Relaxed crystal structures

NiSb2O4 (P42/mbc), relaxed in HSE06:
{"group": "P4_2/mbc", "cell": {"a": 8.444, "c": 5.958}, "sites": [["Ni", "4d", 0, 0.5, 0.25], ["Sb", "8h", 0.1654, 0.1735, 0], ["O", "8g", 0.1777, 0.6777, 0.25], ["O", "8h", 0.1351, 0.4005, 0]]}

Ni3O2(BO3) (Pbam), relaxed in HSE06:
{"group": "Pbam", "cell": {"a": 9.058, "b": 12.319, "c": 2.905}, "sites": [["Ni", "2a", 0, 0, 0], ["Ni", "2d", 0, 0.5, 0.5], ["Ni", "4g", 0.2425, 0.3856, 0], ["Ni", "4h", 0.001, 0.2209, 0.5], ["B", "4g", 0.2253, 0.638, 0], ["O", "4g", 0.1226, 0.1388, 0], ["O", "4g", 0.1497, 0.7344, 0], ["O", "4g", 0.1498, 0.5416, 0], ["O", "4h", 0.1147, 0.3581, 0.5], ["O", "4h", 0.1218, 0.9176, 0.5]]}

Ni2V4O9 (P-1), relaxed in HSE06:
{"group": "P-1", "cell": {"a": 5.013, "b": 4.993, "c": 13.758, "alpha": 91.05, "beta": 90.06, "gamma": 120.63}, "sites": [["V", "2i", 0.3398, 0.6649, 0.0181], ["Ni", "2i", 0.0048, 0.0015, 0.1474], ["Ni", "2i", 0.6755, 0.3364, 0.1843], ["V", "2i", -0.0016, -0.0075, 0.348], ["V", "2i", 0.3331, 0.6763, 0.3119], ["V", "2i", 0.6657, 0.3336, 0.4832], ["O", "2i", 0.3672, 0.3482, 0.0774], ["O", "2i", 0.6421, 0.0013, 0.078], ["O", "2i", 0.9733, 0.6193, 0.0789], ["O", "2i", 0.3108, -0.0287, 0.2527], ["O", "2i", 0.0181, 0.3088, 0.2523], ["O", "2i", 0.6813, 0.691, 0.2557], ["O", "2i", 0.0278, 0.6604, 0.4157], ["O", "2i", 0.3327, 0.3626, 0.4154], ["O", "2i", 0.6346, 0.9644, 0.4168]]}
